Relaxed surfaces of Ba4Tb8Ir11Rh12 (P2/m)

Miller indices refer to the conventional cell with roughly a = 9.3 Å, b = 5.4 Å, c = 13.4 Å, beta = 90.1°. A slab's termination, or an adsorbate's site, needn't be the most stable one. Unless it was free, the lattice is the bulk crystal's, which may come from another functional.

A (001) slab with Ba4Ir10Rh12Tb8 beyond the crystal's formula (Ba8Ir21Rh24Tb16), relaxed in r2SCAN:
69
Lattice="5.3636 0 0 0 9.2609 0 0 0 41.7023" pbc="T T F"
Ba 2.682 1.535 7.884
Ba 0 6.162 7.881
Rh 0 1.515 9.879
Rh 1.362 3.865 9.88
Rh 4.002 3.865 9.88
Rh 2.682 6.146 9.869
Rh 1.317 8.502 9.868
Rh 4.046 8.502 9.868
Tb 2.682 1.536 11.366
Tb 0 6.18 11.36
Ir 2.682 7.722 11.941
Ir 0 3.082 11.96
Tb 2.682 4.632 12.478
Tb 0 9.259 12.512
Ir 1.346 2.306 14.106
Ir 4.017 2.306 14.106
Ir 0 4.634 14.096
Ir 1.346 6.943 14.094
Ir 4.018 6.943 14.094
Ir 2.682 9.257 14.105
Tb 2.682 4.635 15.693
Tb 0 9.248 15.79
Ir 0 6.2 16.241
Ir 2.682 1.518 16.273
Tb 0 3.067 16.84
Tb 2.682 7.731 16.887
Rh 2.682 3.115 18.285
Rh 1.371 5.379 18.267
Rh 3.992 5.379 18.267
Rh 1.33 0.752 18.43
Rh 4.033 0.752 18.43
Rh 0 7.721 18.431
Ba 0 3.126 20.234
Ba 2.682 7.641 20.311
Ir 0 0 20.851
Ba 2.682 1.62 21.392
Ba 0 6.134 21.468
Rh 0 1.54 23.271
Rh 1.33 8.509 23.272
Rh 4.033 8.509 23.272
Rh 1.371 3.882 23.435
Rh 3.992 3.882 23.435
Rh 2.682 6.146 23.417
Tb 2.682 1.53 24.816
Tb 0 6.194 24.862
Ir 2.682 7.743 25.43
Ir 0 3.061 25.461
Tb 0 0.013 25.913
Tb 2.682 4.626 26.01
Ir 2.682 0.003 27.597
Ir 1.346 2.318 27.608
Ir 4.018 2.318 27.608
Ir 0 4.627 27.606
Ir 1.346 6.955 27.596
Ir 4.017 6.955 27.596
Tb 0 0.002 29.19
Tb 2.682 4.629 29.224
Ir 0 6.179 29.742
Ir 2.682 1.539 29.762
Tb 0 3.081 30.342
Tb 2.682 7.725 30.336
Rh 1.317 0.759 31.834
Rh 4.046 0.759 31.834
Rh 2.682 3.115 31.833
Rh 1.362 5.395 31.822
Rh 4.002 5.395 31.822
Rh 0 7.746 31.824
Ba 0 3.099 33.822
Ba 2.682 7.726 33.818

A (001) slab with Ba6Ir10Rh12Tb8 beyond the crystal's formula (Ba10Ir21Rh24Tb16), relaxed in r2SCAN:
71
Lattice="5.3636 0 0 0 9.2609 0 0 0 43.859" pbc="T T F"
Ba 2.682 7.972 8.427
Ba 2.682 2.202 8.964
Ba 0 5.559 8.968
Rh 0 1.568 10.914
Rh 2.682 6.174 10.871
Rh 1.288 8.562 10.918
Rh 4.075 8.562 10.918
Rh 1.363 3.911 11.034
Rh 4 3.911 11.034
Tb 2.682 1.535 12.441
Tb 0 6.214 12.43
Ir 2.682 7.744 12.986
Ir 0 3.035 13.071
Tb 0 0.013 13.587
Tb 2.682 4.645 13.604
Ir 1.353 2.315 15.209
Ir 4.01 2.315 15.209
Ir 0 4.623 15.189
Ir 1.345 6.954 15.156
Ir 4.018 6.954 15.156
Ir 2.682 9.248 15.187
Tb 2.682 4.638 16.788
Tb 0 9.247 16.874
Ir 0 6.202 17.305
Ir 2.682 1.495 17.358
Tb 0 3.061 17.936
Tb 2.682 7.728 17.974
Rh 1.369 5.382 19.34
Rh 3.994 5.382 19.34
Rh 2.682 3.114 19.362
Rh 1.329 0.753 19.516
Rh 4.035 0.753 19.516
Rh 0 7.723 19.506
Ba 0 3.13 21.317
Ba 2.682 7.641 21.39
Ir 0 0.003 21.929
Ba 2.682 1.626 22.469
Ba 0 6.137 22.542
Rh 1.329 8.515 24.343
Rh 4.035 8.515 24.343
Rh 0 1.544 24.353
Rh 1.369 3.885 24.519
Rh 3.994 3.885 24.519
Rh 2.682 6.154 24.497
Tb 2.682 1.54 25.885
Tb 0 6.207 25.923
Ir 2.682 7.773 26.501
Ir 0 3.065 26.553
Tb 0 0.021 26.985
Tb 2.682 4.629 27.071
Ir 2.682 0.02 28.672
Ir 1.345 2.314 28.703
Ir 4.018 2.314 28.703
Ir 0 4.645 28.67
Ir 1.353 6.953 28.65
Ir 4.01 6.953 28.65
Tb 2.682 4.623 30.255
Tb 0 9.255 30.272
Ir 0 6.232 30.787
Ir 2.682 1.523 30.873
Tb 0 3.054 31.429
Tb 2.682 7.733 31.418
Rh 1.363 5.356 32.825
Rh 4 5.356 32.825
Rh 1.288 0.706 32.941
Rh 4.075 0.706 32.941
Rh 0 7.7 32.945
Rh 2.682 3.093 32.988
Ba 0 3.709 34.891
Ba 2.682 7.066 34.895
Ba 2.682 1.296 35.432

A (001) slab with Ba4 beyond the crystal's formula (Ba12Ir22Rh24Tb16), relaxed in r2SCAN:
74
Lattice="9.2609 0 0 0 10.7272 0 0 0 30.5173" pbc="T T F"
Ba 8.097 2.823 8.255
Ba 8.097 7.903 8.256
Ir 0.023 0 8.842
Ba 2.294 2.319 8.89
Ba 2.294 8.409 8.889
Ba 5.422 5.363 9.027
Ba 6.006 0 9.055
Rh 1.579 5.364 10.932
Rh 1.586 0 10.993
Rh 8.563 1.327 11.001
Rh 6.197 2.7 10.953
Rh 8.553 4.067 10.989
Rh 8.553 6.66 10.99
Rh 6.197 8.027 10.953
Rh 8.563 9.4 11.001
Rh 3.95 1.354 11.108
Rh 3.895 3.983 11.095
Rh 3.895 6.745 11.095
Rh 3.949 9.373 11.108
Tb 1.541 2.679 12.447
Tb 1.541 8.048 12.446
Tb 6.238 0 12.531
Tb 6.205 5.364 12.486
Ir 7.744 2.701 13.076
Ir 3.022 5.364 13.123
Ir 7.744 8.026 13.076
Ir 3.097 0 13.152
Tb 0.035 0 13.638
Tb 0.015 5.364 13.615
Tb 4.644 2.685 13.664
Tb 4.643 8.042 13.664
Ir 6.956 1.356 15.246
Ir 4.624 5.364 15.221
Ir 6.956 9.371 15.246
Ir 4.64 0 15.296
Ir 2.322 1.353 15.263
Ir 0.002 2.682 15.259
Ir 2.308 4.008 15.271
Ir 6.942 4.011 15.254
Ir 2.308 6.72 15.271
Ir 6.942 6.716 15.255
Ir 0.002 8.045 15.259
Ir 2.322 9.375 15.263
Tb 9.249 0 16.902
Tb 4.621 2.678 16.853
Tb 9.23 5.364 16.879
Tb 4.621 8.049 16.853
Ir 6.242 0 17.394
Ir 1.52 2.662 17.442
Ir 6.167 5.364 17.365
Ir 1.521 8.065 17.442
Tb 3.06 0 18.031
Tb 3.026 5.364 17.986
Tb 7.723 2.684 18.07
Tb 7.723 8.043 18.071
Rh 5.369 1.381 19.422
Rh 5.315 4.01 19.409
Rh 5.315 6.717 19.41
Rh 5.369 9.346 19.422
Rh 0.711 1.296 19.528
Rh 0.702 4.037 19.517
Rh 7.678 5.364 19.525
Rh 0.701 6.691 19.517
Rh 0.711 9.431 19.528
Rh 7.685 0 19.585
Rh 3.067 2.663 19.565
Rh 3.067 8.064 19.565
Ba 3.842 0 21.49
Ba 3.258 5.364 21.462
Ba 6.971 3.045 21.627
Ba 6.97 7.681 21.628
Ir 9.241 5.364 21.675
Ba 1.168 2.541 22.262
Ba 1.168 8.187 22.261

A (001) slab with Ba6 beyond the crystal's formula (Ba14Ir22Rh24Tb16), relaxed in r2SCAN:
76
Lattice="10.702 0 0 5.3257 9.2827 0 0 0 30.5173" pbc="T T F"
Ba 10.36 6 7.836
Ba 8.013 1.851 7.893
Ba 5.593 6.029 7.893
Ir 8.005 4.636 8.767
Ba 4.84 2.803 9.097
Ba 11.189 2.821 9.1
Ba 8.015 8.301 9.1
Ba 13.316 7.712 9.187
Rh 8.021 3.099 10.941
Rh 6.679 5.415 10.941
Rh 9.345 5.412 10.939
Rh 6.66 0.767 10.999
Rh 9.389 0.761 10.975
Rh 3.98 5.395 10.999
Rh 12.04 5.392 11.008
Rh 5.332 7.765 10.975
Rh 10.668 7.76 11.008
Rh 1.293 0.749 11.102
Rh 4.039 0.753 11.126
Rh 2.663 3.129 11.126
Tb 5.372 3.111 12.498
Tb 10.666 3.105 12.516
Tb 8.001 7.706 12.516
Tb 13.36 7.738 12.553
Ir 8.049 1.532 13.067
Ir 5.335 6.219 13.067
Ir 10.683 6.187 13.089
Ir 2.639 1.528 13.186
Tb 8.014 4.641 13.592
Tb 0.005 0.003 13.684
Tb 5.349 0.005 13.66
Tb 2.666 4.637 13.66
Ir 6.691 2.312 15.211
Ir 5.335 4.653 15.211
Ir 8.024 0.004 15.266
Ir 4.008 2.322 15.259
Ir 9.359 2.322 15.259
Ir 12.028 2.331 15.307
Ir 10.695 4.639 15.251
Ir 3.997 6.957 15.266
Ir 6.671 6.963 15.259
Ir 9.346 6.968 15.251
Ir 12.022 6.963 15.259
Ir 8.008 9.273 15.307
Tb 8.012 4.64 16.834
Tb 0.003 0.002 16.925
Tb 5.35 0.006 16.857
Tb 2.668 4.638 16.857
Ir 5.378 3.115 17.331
Ir 10.669 3.111 17.45
Ir 8.008 7.706 17.45
Ir 13.362 7.739 17.428
Tb 2.645 1.532 18.019
Tb 8.053 1.538 18.001
Tb 5.342 6.22 18.001
Tb 10.684 6.188 17.964
Rh 5.354 1.514 19.391
Rh 3.978 3.89 19.391
Rh 6.724 3.894 19.415
Rh 9.33 3.882 19.542
Rh 12.058 3.876 19.519
Rh 8.01 6.161 19.542
Rh 13.376 6.166 19.509
Rh 9.362 8.531 19.519
Rh 12.005 8.534 19.509
Rh 10.698 1.544 19.576
Rh 6.663 8.511 19.576
Rh 14.699 8.513 19.579
Ba 10.729 6.214 21.33
Ba 3.177 1.84 21.42
Ba 7.53 1.822 21.417
Ba 5.327 5.625 21.417
Ir 0.012 0.007 21.75
Ba 10.706 2.792 22.624
Ba 7.75 7.896 22.624
Ba 13.685 7.926 22.681

A (001) slab with Ba10Ir9Rh12Tb8 beyond the crystal's formula (Ba22Ir42Rh48Tb32), relaxed in r2SCAN:
144
Lattice="9.2609 0 0 0 10.7272 0 0 0 44.0076" pbc="T T F"
Ba 7.872 2.711 8.41
Ba 7.872 8.016 8.41
Ba 1.726 0 8.455
Ba 2.156 3.39 9.009
Ba 2.156 7.337 9.009
Ba 5.646 0 9.077
Ba 5.774 5.364 9.153
Rh 8.479 1.315 10.897
Rh 8.479 9.412 10.897
Rh 3.789 1.37 11.009
Rh 6.088 2.646 11.018
Rh 8.456 4.069 10.974
Rh 8.456 6.658 10.974
Rh 6.088 8.081 11.018
Rh 3.789 9.357 11.009
Rh 1.457 0 11.095
Rh 3.866 4.004 11.093
Rh 1.445 5.364 11.086
Rh 3.866 6.723 11.093
Tb 6.169 0 12.512
Tb 1.498 2.687 12.495
Tb 1.498 8.04 12.495
Tb 6.181 5.364 12.553
Ir 3.088 0 13.124
Ir 7.716 2.665 13.057
Ir 7.716 8.063 13.057
Ir 3.06 5.364 13.173
Tb 9.246 0 13.674
Tb 4.615 2.672 13.676
Tb 9.25 5.364 13.694
Tb 4.615 8.055 13.676
Ir 6.946 1.347 15.24
Ir 6.949 4.011 15.229
Ir 6.949 6.716 15.229
Ir 6.946 9.38 15.24
Ir 4.627 0 15.257
Ir 2.303 1.343 15.264
Ir 9.246 2.676 15.256
Ir 2.305 4.016 15.291
Ir 4.623 5.364 15.276
Ir 2.305 6.712 15.291
Ir 9.246 8.051 15.256
Ir 2.303 9.384 15.264
Tb 4.634 2.683 16.863
Tb 4.634 8.045 16.863
Tb 9.245 0 16.952
Tb 9.248 5.364 16.96
Ir 6.201 0 17.386
Ir 1.504 2.675 17.426
Ir 6.22 5.364 17.383
Ir 1.504 8.052 17.426
Tb 3.064 0 18.003
Tb 7.729 2.679 18.049
Tb 3.067 5.364 18.014
Tb 7.729 8.048 18.049
Rh 5.381 1.369 19.418
Rh 3.113 2.68 19.433
Rh 5.385 3.994 19.414
Rh 5.385 6.733 19.414
Rh 3.113 8.047 19.433
Rh 5.381 9.358 19.418
Rh 7.721 0 19.587
Rh 0.75 1.329 19.59
Rh 0.753 4.031 19.587
Rh 7.725 5.364 19.588
Rh 0.753 6.696 19.587
Rh 0.75 9.399 19.59
Ba 3.132 0 21.387
Ba 3.132 5.364 21.389
Ba 7.641 2.682 21.467
Ba 7.641 8.045 21.467
Ir 0.003 0 22.004
Ir 0.003 5.364 22.004
Ba 1.627 2.682 22.541
Ba 1.627 8.045 22.541
Ba 6.135 0 22.62
Ba 6.136 5.364 22.619
Rh 1.546 0 24.421
Rh 8.517 1.329 24.417
Rh 8.515 4.031 24.421
Rh 1.543 5.364 24.42
Rh 8.515 6.696 24.421
Rh 8.517 9.399 24.417
Rh 3.887 1.369 24.59
Rh 6.154 2.68 24.575
Rh 3.883 3.994 24.593
Rh 3.883 6.733 24.593
Rh 6.154 8.047 24.575
Rh 3.887 9.358 24.59
Tb 6.203 0 26.004
Tb 1.539 2.679 25.959
Tb 6.201 5.364 25.993
Tb 1.539 8.048 25.959
Ir 3.066 0 26.621
Ir 7.764 2.675 26.582
Ir 3.048 5.364 26.625
Ir 7.764 8.052 26.582
Tb 0.02 5.364 27.047
Tb 0.023 0 27.055
Tb 4.634 2.683 27.145
Tb 4.634 8.045 27.145
Ir 6.965 1.343 28.743
Ir 6.963 4.016 28.717
Ir 4.644 5.364 28.731
Ir 6.963 6.712 28.717
Ir 6.965 9.384 28.743
Ir 4.64 0 28.751
Ir 2.322 1.347 28.768
Ir 0.021 2.676 28.751
Ir 2.319 4.011 28.778
Ir 2.319 6.716 28.778
Ir 0.021 8.051 28.751
Ir 2.322 9.38 28.768
Tb 0.022 0 30.334
Tb 4.652 2.672 30.332
Tb 0.017 5.364 30.313
Tb 4.652 8.055 30.332
Ir 6.208 5.364 30.835
Ir 6.18 0 30.884
Ir 1.552 2.665 30.95
Ir 1.552 8.063 30.95
Tb 3.098 0 31.495
Tb 7.77 2.687 31.512
Tb 3.086 5.364 31.455
Tb 7.77 8.04 31.512
Rh 7.811 0 32.913
Rh 5.401 4.004 32.915
Rh 7.823 5.364 32.921
Rh 5.401 6.723 32.915
Rh 5.479 1.37 32.999
Rh 3.179 2.646 32.989
Rh 0.811 4.069 33.034
Rh 0.811 6.658 33.034
Rh 3.179 8.081 32.989
Rh 5.479 9.357 32.999
Rh 0.789 1.315 33.111
Rh 0.789 9.412 33.111
Ba 3.622 0 34.93
Ba 3.493 5.364 34.855
Ba 7.111 3.39 34.998
Ba 7.111 7.337 34.998
Ba 7.542 0 35.553
Ba 1.395 2.711 35.598
Ba 1.395 8.016 35.598
